Relaxed structures: Cmc21 Sr2Nb2O7(010) on Fd-3m Si(110)

1 cell of Sr2Nb2O7(010) on 1 of Si(110), with [100] along [1-10]; the film is strained by −3.0% and −4.9% in the plane and +3.9% along its normal. The learned potential PET-MAD placed the film on the substrate, for up to three pairs of terminations. DFT then relaxed up to 6 Å on each side of the interface, with the rest of the substrate held and the rest of the film rigid, and the same atoms of each slab alone.

The interface (2 H, 8 Nb, 28 O, 24 Si and 8 Sr atoms), relaxed in r2SCAN+rVV10:
70
Lattice="3.8403 0 0 0 5.431 0 0 0 64" pbc="T T F"
H 0.008 2.223 7.092
H 1.932 4.58 7.092
Si 1.927 0.02 8.307
Si 0.008 1.355 8.309
Si 0.006 2.723 10.208
Si 1.927 4.077 10.207
Si 1.922 0.004 12.122
Si 0.004 1.359 12.12
Si 0 2.716 14.035
Si 1.92 4.073 14.035
Si 1.92 0 15.955
Si 0 1.358 15.955
Si 0 2.716 17.875
Si 1.92 4.073 17.875
Si 1.92 0 19.796
Si 0 1.358 19.796
Si 0 2.716 21.716
Si 1.92 4.073 21.716
Si 1.92 0 23.636
Si 0 1.358 23.636
Si 1.92 4.059 25.526
Si 3.84 2.698 25.606
Si 1.919 5.41 27.432
Si 3.84 1.336 27.565
Si 1.918 4.08 29.303
Si 3.838 2.802 29.457
O 3.837 2.134 31.046
Sr 1.916 0.644 31.625
O 3.836 4.766 32.131
Nb 3.836 3.154 32.882
O 1.916 2.792 33.027
O 3.835 1.319 34.185
O 3.836 3.932 34.718
Nb 3.836 0.224 35.663
Sr 1.916 2.895 35.903
O 1.915 0.085 35.954
O 3.837 1.613 37.053
O 3.833 4.334 37.45
Sr 1.913 0.207 38.641
O 1.914 2.804 38.552
Nb 3.834 2.964 38.848
O 3.834 1.269 39.802
O 3.835 4.065 40.296
O 1.914 0.159 41.396
Nb 3.833 0.411 41.686
O 3.834 1.911 42.707
Sr 1.914 3.337 43.084
O 3.835 4.731 43.194
O 1.914 2.009 45.151
Sr 3.834 0.614 45.264
O 1.914 4.619 45.629
Nb 1.913 3.122 46.657
O 3.834 2.878 46.948
O 1.913 1.355 48.052
O 1.915 3.986 48.54
Nb 1.914 0.248 49.498
Sr 3.835 2.92 49.697
O 3.835 0.09 49.788
O 1.917 1.613 50.896
O 1.913 4.334 51.293
O 3.834 2.817 52.396
Sr 3.834 0.192 52.478
Nb 1.915 2.931 52.684
O 1.913 1.257 53.616
O 1.914 4.016 54.173
O 3.836 0.276 55.184
Nb 1.917 0.431 55.596
Sr 3.836 3.307 56.217
O 1.916 1.945 56.564
O 1.916 4.628 56.923

The strained slab of Cmc21 Sr2Nb2O7(010) alone (8 Nb, 28 O and 8 Sr atoms), relaxed in r2SCAN+rVV10:
44
Lattice="3.8403 0 0 0 5.431 0 0 0 40.32" pbc="T T F"
O 3.836 1.891 7.4
O 3.836 4.63 7.77
Sr 1.916 0.556 8.09
Nb 3.836 3.112 8.733
O 1.916 2.962 9.152
O 3.835 1.289 10.169
O 3.836 3.96 10.72
Nb 3.835 0.193 11.654
Sr 1.916 2.884 11.843
O 1.915 0.083 11.943
O 3.837 1.597 13.04
O 3.833 4.317 13.437
O 1.914 2.787 14.539
Sr 1.913 0.191 14.628
Nb 3.833 2.947 14.835
O 3.833 1.252 15.789
O 3.834 4.049 16.283
O 1.914 0.143 17.383
Nb 3.833 0.395 17.673
O 3.834 1.895 18.694
Sr 1.914 3.32 19.071
O 3.834 4.714 19.181
O 1.914 1.993 21.138
Sr 3.834 0.598 21.251
O 1.913 4.602 21.616
Nb 1.913 3.106 22.644
O 3.834 2.861 22.935
O 1.912 1.338 24.038
O 1.915 3.97 24.527
Nb 1.914 0.232 25.485
Sr 3.835 2.904 25.684
O 3.834 0.074 25.775
O 1.916 1.597 26.883
O 1.913 4.317 27.28
O 3.834 2.8 28.383
Sr 3.833 0.176 28.465
Nb 1.914 2.915 28.671
O 1.913 1.241 29.603
O 1.914 3.999 30.16
O 3.835 0.259 31.171
Nb 1.916 0.415 31.582
Sr 3.835 3.291 32.204
O 1.916 1.929 32.551
O 1.916 4.612 32.91
